Relaxed structures: amorphous H46C19N19Si16 at 2.054 g/cm³

A learned potential made each cell by melting and quenching, and DFT then relaxed it at 0 K.

A cell of the glass, at a fixed density (C28H68N28Si24), relaxed in r2SCAN+rVV10:
148
Lattice="10.5949 0 0 0 10.5949 0 0 0 10.5949" pbc="T T T"
Si 9.568 4.991 0.041
C 0.382 3.837 0.096
H 3.906 9.658 0.078
H 10.581 2.828 0.238
H 2.752 8.325 0.224
H 1.748 6.286 0.342
H 0.045 9.639 0.307
Si 7.554 2.396 0.485
H 1.936 1.77 0.551
N 8.074 4.11 0.593
C 4.793 7.761 0.627
C 3.653 8.758 0.64
H 4.005 1.298 0.741
H 4.4 6.751 0.732
H 9.276 0.717 0.796
H 4.905 4.833 0.873
Si 8.931 7.606 0.984
H 0.863 4.104 1.058
N 9.986 6.257 1.232
N 6.788 9.742 1.22
N 7.416 6.882 1.423
H 1.31 9.17 1.42
C 0.293 9.55 1.364
N 4.39 0.895 1.575
H 3.407 9.097 1.645
Si 6.243 8.119 1.716
C 5.395 4.737 1.841
Si 7.217 5.171 1.759
H 0.315 10.569 1.763
H 2.777 3.489 1.881
Si 6.018 0.553 2.038
N 7.096 1.953 2.12
H 5.353 3.67 2.093
C 9.88 8.675 2.142
H 10.187 2.892 2.369
H 2.381 7.005 2.36
H 1.506 2.472 2.524
H 4.524 6.555 2.708
C 2.317 3.14 2.816
Si 0.019 7.054 2.778
H 9.313 9.267 2.837
C 4.602 5.491 2.901
H 3.584 5.116 2.965
Si 3.699 0.711 3.147
N 1.74 7.287 3.095
H 9.924 1.376 3.251
C 9.75 2.456 3.268
H 1.862 4.006 3.311
N 7.886 4.674 3.314
H 1.519 0.001 3.364
Si 7.95 2.887 3.353
N 6.142 8.146 3.435
N 5.271 0.114 3.643
N 2.43 10.185 3.556
C 3.329 2.429 3.661
H 7.961 10.253 3.714
H 5.062 5.387 3.88
H 10.283 2.878 4.13
Si 2.27 8.556 4.198
N 9.96 6.501 4.33
Si 5.268 9.225 4.423
C 4.084 3.045 4.569
Si 8.435 5.735 4.594
H 8.86 8.99 4.568
C 8.437 9.995 4.662
H 3.973 4.089 4.822
Si 6.792 7.339 4.789
H 9.268 0.08 4.855
H 6.492 1.7 4.886
N 3.853 8.384 4.904
C 7.26 2.458 4.974
H 4.825 2.513 5.141
H 2.694 5.939 5.379
N 1.021 8.426 5.372
H 0.8 0.846 5.527
H 8.1 2.041 5.535
H 6.877 3.329 5.496
H 1.792 3.672 5.479
N 5.719 6.458 5.827
N 6.467 8.965 5.844
C 7.49 10.04 5.819
H 6.985 0.396 5.895
H 4.996 0.673 5.945
Si 0.006 7.125 5.907
H 0.968 9.22 6.003
H 3.311 1.075 6.156
Si 4.215 7.271 6.214
N 8.287 5.246 6.309
N 2.956 6.205 6.333
C 2.094 3.558 6.52
C 4.158 0.586 6.637
C 0.739 0.825 6.629
H 3.089 3.121 6.564
H 9.04 8.624 6.736
H 8.063 9.98 6.739
N 0.406 5.71 6.789
H 3.907 10.131 6.754
H 1.562 0.194 6.986
Si 6.806 5.859 7.055
N 9.567 7.848 7.117
C 10 0.431 7.195
Si 1.972 5.186 7.324
Si 0.991 2.471 7.448
H 5.5 3.876 7.391
H 9.793 9.996 7.42
Si 9.008 1.777 7.505
H 7.014 2.743 7.493
N 9.92 3.194 7.471
Si 9.645 4.896 7.451
N 4.549 8.173 7.648
Si 6.179 8.646 7.743
N 7.367 1.839 7.787
H 1.596 8.496 7.785
H 4.359 2.303 7.917
C 4.494 1.217 7.975
N 7.133 7.274 8.04
C 6.019 4.563 8.074
H 3.845 8.365 8.346
H 6.799 4.024 8.616
Si 8.759 7.34 8.61
H 0.72 9.835 8.584
H 3.783 0.871 8.732
Si 6.164 1.041 8.705
H 4.384 5.866 8.696
C 1.41 9.01 8.725
N 6.641 9.948 8.84
H 2.857 2.603 8.884
N 9.247 5.707 9.014
C 1.799 2.499 9.106
C 5.077 5.138 9.103
H 2.345 9.392 9.126
C 2.006 5.05 9.172
H 0.992 8.286 9.419
C 1.312 3.873 9.532
H 2.614 7.047 9.497
H 4.46 4.375 9.583
H 9.325 1.065 9.686
H 2.323 0.558 9.924
H 5.67 5.652 9.857
C 2.122 6.189 9.922
N 8.686 8.396 10.029
C 1.67 1.402 10.15
H 0.669 0.983 10.218
N 6.131 1.973 10.172
H 5.265 7.75 10.228
Si 7.695 9.851 10.285
H 5.278 2.49 10.356
C 8.632 0.922 10.527

A cell of the glass, at a fixed density (C28H68N28Si24), relaxed in r2SCAN+rVV10:
148
Lattice="10.5949 0 0 0 10.5949 0 0 0 10.5949" pbc="T T T"
H 7.719 0.792 0.012
N 3.76 1.86 0.17
H 6.78 2.994 0.231
N 2.391 6.867 0.299
Si 4.035 0.164 0.546
H 1.5 3.041 0.526
H 8.531 3.213 0.48
C 7.558 3.692 0.537
N 2.729 9.614 0.452
Si 1.771 5.286 0.61
H 8.552 6.068 0.657
H 10.577 7.103 0.667
H 7.189 9.068 0.884
C 7.398 0.616 1.039
H 10.495 2.165 0.988
C 4.475 4.594 1.022
C 4.973 7.746 1.026
C 0.347 0.091 1.138
H 6.338 0.85 1.107
H 5.531 4.762 1.23
H 5.476 8.695 1.21
Si 3.155 8.13 1.477
H 8.755 9.594 1.45
C 7.69 9.808 1.502
C 10.481 1.272 1.61
Si 4.061 2.886 1.589
H 7.392 4.045 1.551
H 3.964 5.379 1.581
H 7.912 1.356 1.655
C 8.974 6.078 1.666
C 10.173 7.02 1.672
H 0.253 9.829 1.793
H 9.314 5.053 1.862
H 5.316 7.147 1.865
H 9.834 8.03 1.892
H 6.34 2.687 2.187
N 1.49 4.93 2.322
H 7.389 7.384 2.35
H 7.349 9.644 2.527
C 4.348 10.527 2.574
N 5.45 2.627 2.665
H 7.105 5.69 2.731
C 7.882 6.459 2.651
H 5.426 0.017 2.793
N 2.838 2.515 2.779
C 9.867 1.372 2.878
Si 0.9 6.491 2.888
N 2.281 7.456 2.889
N 3.792 9.238 2.891
H 9.328 2.292 3.082
H 5.061 6.324 3.255
H 9.545 9.058 3.273
H 0.686 9.383 3.5
Si 1.997 3.797 3.557
Si 3.476 1.191 3.749
H 8.278 6.608 3.654
C 9.926 0.456 3.949
H 7.23 1.06 3.913
C 10.278 9.59 3.873
Si 3.436 8.017 4.032
C 4.785 6.731 4.229
H 7.754 9.415 4.348
Si 5.733 2.725 4.376
N 0.685 3.08 4.445
N 7.252 1.885 4.507
H 9.974 5.475 4.474
C 0.065 6.323 4.515
H 5.713 7.167 4.623
N 2.187 0.473 4.699
H 9.142 0.656 4.675
H 10.043 7.194 4.724
Si 0.782 1.413 4.92
N 2.983 4.334 4.911
H 10.222 9.189 4.875
H 8.528 3.175 5.038
N 4.447 1.83 5.065
N 5.924 4.241 5.207
Si 4.44 5.256 5.232
H 5.471 9.083 5.199
H 0.747 6.172 5.348
C 7.612 9.162 5.398
H 7.439 1.553 5.45
H 7.65 6.201 5.529
H 7.834 8.097 5.514
N 2.91 8.281 5.692
N 8.826 3.859 5.756
H 6.061 10.574 5.814
C 6.218 9.498 5.879
Si 10.508 3.473 5.993
Si 7.389 4.844 6.04
H 8.364 9.699 5.991
Si 2.443 9.931 6.047
H 0.298 7.912 6.304
N 0.229 1.811 6.498
Si 2.643 4.261 6.677
Si 4.22 1.652 6.789
N 3.763 5.667 6.811
C 0.823 9.845 6.916
N 0.908 4.471 6.956
C 0.094 8.719 7.003
N 3.636 0.059 7.082
Si 3.012 7.196 7.127
H 6.43 2.664 7.183
H 5.984 7.901 7.298
C 6.002 9.002 7.302
H 6.516 0.96 7.609
C 5.874 1.844 7.633
N 3.173 2.836 7.624
H 8.65 2.556 7.657
C 6.934 5.023 7.843
Si 0.405 0.757 7.86
H 6.896 9.241 7.887
H 5.921 4.67 8.048
H 8.624 0.141 8.111
H 6.963 6.081 8.117
N 1.691 6.673 8.126
Si 4.481 9.592 8.218
Si 0.519 5.479 8.322
N 9.693 6.436 8.381
N 3.429 8.274 8.437
H 7.626 4.475 8.483
Si 9.96 8.143 8.618
C 9.326 0.776 8.661
H 5.716 2.134 8.677
C 8.837 2.213 8.672
H 8.911 6.063 8.904
H 9.577 2.884 9.117
N 1.579 0.969 9.166
H 7.905 2.326 9.215
N 8.479 8.571 9.317
Si 2.661 2.356 9.354
Si 2.114 7.718 9.436
H 7.746 7.891 9.442
H 5.814 0.242 9.616
N 0.689 8.746 9.619
H 9.387 0.396 9.685
H 5.836 7.927 9.653
N 4.981 10.271 9.743
H 4.836 6.508 9.797
H 8.288 9.417 9.816
C 0.581 4.627 9.95
C 1.798 3.685 10.279
H 10.198 4.279 10.286
C 5.538 7.137 10.342
Si 1.319 10.198 10.264
H 7.528 4.547 10.466
H 4.312 4.764 10.556
H 6.425 6.527 10.562

A cell of the glass, at a fixed density (C28H68N28Si24), relaxed in r2SCAN+rVV10:
148
Lattice="10.5949 0 0 0 10.5949 0 0 0 10.5949" pbc="T T T"
H 6.632 5.793 0.035
N 0.022 5.623 0.084
H 8.273 6.432 0.124
C 5.619 1.848 0.196
N 0.19 2.767 0.192
H 6.024 8.148 0.231
N 8.985 0.725 0.3
C 2.812 5.331 0.276
H 4.628 6.513 0.264
H 4.623 1.47 0.429
C 8.159 4.251 0.396
H 4.9 4.777 0.421
H 5.942 9.916 0.376
C 7.59 5.685 0.541
C 3.663 9.439 0.564
H 2.498 4.362 0.685
C 4.243 5.6 0.719
H 8.535 10.513 0.711
Si 10.587 1.12 0.774
Si 10.02 4.182 0.844
Si 1.396 6.428 0.787
Si 1.869 9.418 0.812
H 4.057 10.38 0.953
C 6.193 2.538 1.197
H 2.649 2.577 1.26
H 4.032 8.673 1.266
C 7.504 3.251 1.406
H 8.205 2.404 1.469
H 7.44 5.964 1.587
H 9.844 8.381 1.551
H 4.306 5.703 1.793
H 8.344 9.187 1.997
H 5.629 2.514 2.126
H 5.321 7.549 2.258
H 6.165 9.561 2.258
C 2.613 2.551 2.354
C 9.126 8.523 2.366
N 0.189 1.064 2.495
H 4.425 3.776 2.536
N 10.528 3.965 2.461
N 1.258 6.693 2.508
H 8.635 7.557 2.539
N 1.766 9.378 2.544
H 2.981 1.554 2.634
H 0.269 6.845 2.705
H 7.129 0.35 2.764
C 7.452 3.869 2.823
H 8.194 4.663 2.93
H 4.722 0.938 2.982
Si 0.865 2.589 2.997
C 3.454 3.639 3.004
H 6.476 4.341 2.991
H 2.95 4.608 2.98
C 6.412 10.194 3.107
H 10.331 4.65 3.177
H 5.555 6.165 3.318
C 5.152 7.184 3.271
Si 2.194 7.915 3.349
Si 0.592 10.274 3.479
H 8.642 2.272 3.598
N 3.753 7.221 3.646
C 5.158 0.225 3.683
C 9.753 9.07 3.656
C 7.716 2.794 3.848
H 6.921 9.565 3.839
H 6.905 2.066 3.86
H 5.771 7.804 3.934
H 4.39 10.071 3.895
H 3.618 3.389 4.047
H 10.183 8.242 4.236
H 8.973 9.466 4.302
H 5.363 0.765 4.614
H 1.676 5.229 4.603
N 0.823 2.622 4.69
H 8.301 0.7 4.773
H 7.819 3.179 4.859
H 9.646 4.281 4.851
H 0.948 3.577 4.998
N 1.285 0.001 5.053
N 1.945 7.998 5.125
H 4.67 4.499 5.276
Si 3.233 6.811 5.263
H 6.35 4.971 5.396
H 5.904 3.267 5.513
C 2.274 5.279 5.519
H 3.886 2.465 5.584
H 2.766 4.329 5.69
C 8.242 0.48 5.83
C 5.602 4.281 5.788
C 9.486 4.779 5.805
H 8.427 5.008 5.846
H 10.051 5.709 5.807
H 5.254 7.686 5.839
Si 1.48 1.553 5.914
H 7.732 10.121 5.98
H 8.981 7.728 6.107
H 4.531 9.313 6.065
Si 2.001 9.42 6.121
H 3.886 0.315 6.167
H 9.249 0.411 6.243
N 3.119 2.212 6.201
H 7.44 6.47 6.226
H 7.712 1.287 6.338
N 4.557 7.103 6.285
H 1.603 5.479 6.353
H 0.051 7.374 6.522
C 3.768 9.895 6.564
H 9.39 2.861 6.716
H 0.369 3.562 6.695
C 9.917 3.806 6.883
C 9.719 7.793 6.911
H 9.92 8.849 7.058
H 6.048 0.402 7.239
Si 5.451 4.342 7.637
Si 7.531 6.455 7.698
Si 3.237 2.389 7.9
N 1.431 9.277 7.949
Si 4.714 7.066 7.989
N 6.37 7.696 8.12
N 5.823 0.189 8.217
N 4.951 2.796 8.194
N 7.016 4.871 8.243
C 9.241 7.052 8.201
N 4.254 5.418 8.271
Si 4.058 10.297 8.347
C 9.865 4.156 8.391
N 1.516 6.302 8.434
H 9.109 9.351 8.481
N 10.482 1.311 8.604
N 2.1 3.496 8.626
N 8.314 9.963 8.608
Si 1.297 0.263 8.765
N 2.959 0.933 8.761
N 7.736 2.183 8.787
Si 6.772 9.264 8.769
Si 10.475 5.823 8.925
Si 1.95 7.909 8.949
Si 6.072 1.816 9.032
Si 2.701 5.098 9.017
H 9.075 7.744 9.038
Si 0.467 2.92 9.08
Si 8.158 3.861 9.114
N 3.727 7.926 9.093
Si 8.882 0.914 9.189
C 4.317 9.149 9.818
C 5.822 9.078 10.285
N 1.091 0.068 10.557
N 1.389 7.977 10.585

A cell of the glass, at a fixed density (C28H68N28Si23), relaxed in r2SCAN+rVV10:
147
Lattice="10.527 0 0 0 10.527 0 0 0 10.527" pbc="T T T"
H 2.842 9.094 0.032
Si 7.768 9.665 0.025
Si 1.654 3.42 0.165
Si 7.446 1.918 0.343
N 10.465 3.148 0.324
Si 4.5 2.895 0.646
C 3.33 5.346 0.633
N 6.131 9.728 0.643
N 0.625 7.999 0.718
C 1.862 5.226 0.787
N 2.836 2.283 0.888
H 5.887 6.91 0.888
N 5.816 1.805 1.043
C 6.905 6.544 1.144
Si 2.797 0.587 1.308
H 6.748 5.442 1.275
Si 0.113 9.39 1.295
N 8.948 9.746 1.361
C 4.248 4.573 1.483
H 5.233 5.047 1.63
N 8.508 1.756 1.708
Si 5.688 0.302 1.946
Si 9.718 2.959 1.865
H 1.627 5.205 1.855
N 1.222 0.047 1.988
H 3.125 8.565 2.09
H 9.047 4.233 2.179
C 7.351 7.118 2.399
N 4.067 0.306 2.512
H 3.813 4.321 2.451
H 6.805 2.981 2.563
H 8.397 7.315 2.593
Si 8.483 0.316 2.653
H 3.421 7.059 2.87
H 1.807 7.741 2.872
N 0.387 2.568 3.017
H 1.157 3.222 3.048
C 2.863 7.986 2.973
H 5.549 8.054 3.006
H 1 4.945 3.245
N 6.854 0.077 3.281
Si 0.792 0.977 3.442
C 6.295 7.336 3.391
C 6.633 3.434 3.522
H 7.245 4.348 3.539
H 5.694 6.411 3.541
H 5.585 3.71 3.582
H 3.475 5.553 3.659
N 9.747 0.306 3.832
H 9.864 4.84 3.802
H 0.24 6.346 3.888
C 0.308 5.269 4.012
Si 3.564 0.002 4.146
H 0.467 8.352 4.223
C 3.203 8.716 4.274
H 6.638 7.698 4.357
N 2.206 1.08 4.495
H 8.08 2.223 4.514
H 8.995 6.954 4.537
H 8.482 8.616 4.585
C 7.015 2.488 4.662
C 3.362 5.213 4.674
H 4.123 8.293 4.686
H 9.448 0.313 4.804
N 3.75 3.688 4.804
Si 6.44 0.78 4.904
H 2.003 6.737 5.011
H 9.24 3.808 5.149
H 6.687 5.446 5.101
C 9.08 7.872 5.122
H 2.456 8.559 5.055
C 10.52 8.32 5.205
N 4.804 0.397 5.314
C 0.9 4.961 5.377
C 2.185 5.756 5.437
Si 2.681 2.533 5.467
H 0.082 9.313 5.632
C 1.154 3.503 5.767
Si 4.619 4.746 5.841
N 6.276 4.957 5.891
H 0.559 7.646 5.851
H 5.67 8.71 5.986
C 8.869 4.025 6.146
H 0.248 5.411 6.128
Si 7.151 3.492 6.183
H 8.951 5.097 6.301
H 5.42 7.001 6.335
N 7.354 0.371 6.417
H 7.525 7.155 6.448
H 2.44 5.902 6.482
C 8.502 7.624 6.492
H 7.416 9.883 6.503
C 0.402 2.797 6.614
C 5.357 8.002 6.748
H 0.737 1.807 6.918
Si 4.189 0.503 6.992
N 3.465 2.062 7.011
H 4.334 8.222 7.033
H 9.156 6.971 7.079
H 8.41 8.555 7.051
H 3.14 9.994 7.08
H 9.804 0.136 7.248
C 9.653 3.272 7.199
H 0.974 10.146 7.223
H 2.421 7.762 7.324
N 4.05 4.693 7.432
H 9.109 2.393 7.567
H 6.003 8.075 7.616
N 6.736 2.739 7.684
C 0.073 10.198 7.839
H 7.131 5.877 7.855
Si 6.853 1.009 8.03
H 10.047 5.1 8.011
H 4.247 5.503 8.009
H 10.308 9.163 8.031
H 0.245 6.963 8.134
N 5.308 0.253 8.328
Si 3.627 3.27 8.283
N 9.821 4.166 8.322
H 1.445 5.693 8.335
H 1.345 3.564 8.415
C 2.233 7.683 8.399
C 1.143 6.679 8.702
H 8.658 8.414 8.818
H 1.958 8.672 8.751
C 6.809 5.678 8.878
H 3.178 7.421 8.885
H 1.043 1.244 8.992
Si 6.463 3.835 9.042
H 5.873 6.248 8.976
C 0.331 0.426 9.125
N 2.111 3.374 9.056
H 5.032 8.361 9.346
H 9.949 0.841 9.549
N 4.866 3.251 9.518
H 2.745 10.489 9.499
N 7.714 0.681 9.587
N 8.069 8.264 9.627
Si 4.99 9.766 9.783
Si 9.349 4.117 9.941
H 0.78 10.266 9.852
Si 7.933 6.589 10.137
N 7.734 3.444 10.19
H 3.725 5.708 10.213
N 9.475 5.793 10.374
C 3.264 10.092 10.375
Si 0.597 6.5 10.495

A cell of the glass, at a fixed density (C28H68N28Si24), relaxed in r2SCAN+rVV10:
148
Lattice="10.5949 0 0 0 10.5949 0 0 0 10.5949" pbc="T T T"
C 3.534 0.155 0.067
H 0.209 3.026 0.12
H 7.665 4.148 0.235
N 7.835 9.248 0.153
H 2.53 10.344 0.184
Si 5.784 2.72 0.261
H 9.167 2.707 0.681
Si 7 0.016 0.81
N 6.864 3.975 0.837
N 6.14 6.953 0.846
H 10.098 7.163 0.801
C 9.152 6.616 0.852
N 2.924 4.104 0.987
C 3.164 7.872 1.002
Si 7.804 7.817 1.137
H 0.781 0.539 1.184
H 2.158 4.732 1.214
H 2.565 8.681 1.428
H 10.128 9.866 1.356
N 5.595 9.851 1.511
N 4.879 2.231 1.643
H 2.96 7 1.641
Si 4.938 8.221 1.552
Si 4.373 0.524 1.672
H 9.236 5.932 1.695
Si 6.398 5.339 1.754
H 8.933 1.113 1.867
C 0.353 10.384 1.852
C 7.889 0.97 2.132
H 0.997 3.686 2.051
Si 3.995 3.611 2.212
H 1.123 9.679 2.162
H 7.453 1.962 2.259
H 9.168 3.91 2.422
H 0.547 5.348 2.351
N 4.963 5.032 2.61
H 10.592 0.303 2.739
H 7.464 5.684 2.687
C 0.655 4.365 2.832
C 7.774 8.267 2.958
H 8.329 9.21 2.987
H 7.847 0.474 3.103
C 9.88 3.818 3.246
N 4.643 7.91 3.213
H 10.278 7.934 3.207
N 3.765 0.225 3.257
H 6.768 8.508 3.276
H 9.96 2.749 3.462
N 3.195 3.151 3.631
H 5.969 3.013 3.726
Si 4.625 6.261 3.817
C 8.416 7.346 3.947
C 9.768 7.327 3.954
Si 3.835 9.213 4.033
H 9.426 4.308 4.11
Si 2.056 4.38 4.121
H 6.287 10.226 4.177
Si 3.189 1.557 4.257
N 2.932 5.935 4.295
N 2.157 8.763 4.349
N 1.574 1.041 4.507
H 0.109 5.586 4.526
H 9.677 10.111 4.48
H 7.047 2.034 4.681
C 6.448 2.946 4.698
H 7.137 3.788 4.803
C 0.023 6.596 4.941
C 7.646 6.557 4.938
H 0.954 1.7 4.967
Si 1.863 7.163 4.997
H 9.281 1.961 5.15
C 6.099 6.329 5.07
C 6.216 9.924 5.225
Si 1.383 10.089 5.215
H 6.958 9.141 5.406
C 10.148 9.873 5.438
C 4.793 9.468 5.583
H 0.409 3.438 5.667
H 6.031 5.419 5.66
H 9.773 8.891 5.717
H 6.525 0.208 5.796
N 4.076 1.598 5.758
C 1.4 3.874 5.756
H 5.765 7.097 5.782
C 8.379 6.056 5.963
H 9.78 0.022 6.147
Si 5.278 2.795 6.121
C 9.144 2.25 6.189
H 2.068 3.167 6.245
H 8.975 3.325 6.25
H 4.782 8.539 6.167
C 9.827 6.339 6.271
H 1.287 4.722 6.424
H 4.131 5.015 6.494
Si 3.959 0.12 6.634
H 8.275 1.751 6.598
H 10.221 5.404 6.696
H 7.863 5.451 6.701
N 2.223 7.304 6.668
N 2.285 10.164 6.721
H 10.022 1.985 6.779
N 4.631 4.218 6.853
H 7.789 10.208 7.097
H 2.22 6.458 7.233
H 10.457 9.514 7.473
N 6.234 2.555 7.604
Si 2.042 8.724 7.591
H 1.248 2.052 7.842
H 2.254 4.338 7.872
Si 9.847 7.263 7.991
N 4.78 0.24 8.13
N 0.3 8.855 8.115
C 7.649 10.472 8.142
H 2.956 1.926 8.265
Si 5.579 4.053 8.274
H 9.98 3.345 8.384
H 7.26 5.915 8.383
H 8.585 0.321 8.507
Si 6.278 1.064 8.474
N 8.32 7.611 8.491
C 1.998 2.329 8.591
C 2.053 3.827 8.808
N 6.397 5.516 8.764
H 8.348 2.892 8.854
N 3.042 8.667 8.893
N 0.14 6.239 9.038
H 1.089 4.185 9.147
Si 7.418 8.862 9.062
C 9.272 3.349 9.212
N 5.678 8.418 9.226
Si 4.36 9.643 9.303
H 9.095 4.408 9.419
H 0.752 10.464 9.419
H 1.719 1.824 9.517
C 0.22 9.511 9.455
N 3.919 6.086 9.647
Si 5.518 6.717 9.627
N 4.787 3.488 9.692
H 9.78 9.662 9.747
C 1.18 6.32 9.775
Si 2.698 7.304 9.916
Si 3.354 4.437 9.965
H 3.407 1.097 10.127
N 6.489 1.268 10.217
H 9.957 1.553 10.214
H 0.688 8.864 10.194
C 9.832 2.622 10.419
H 9.087 6.069 10.509
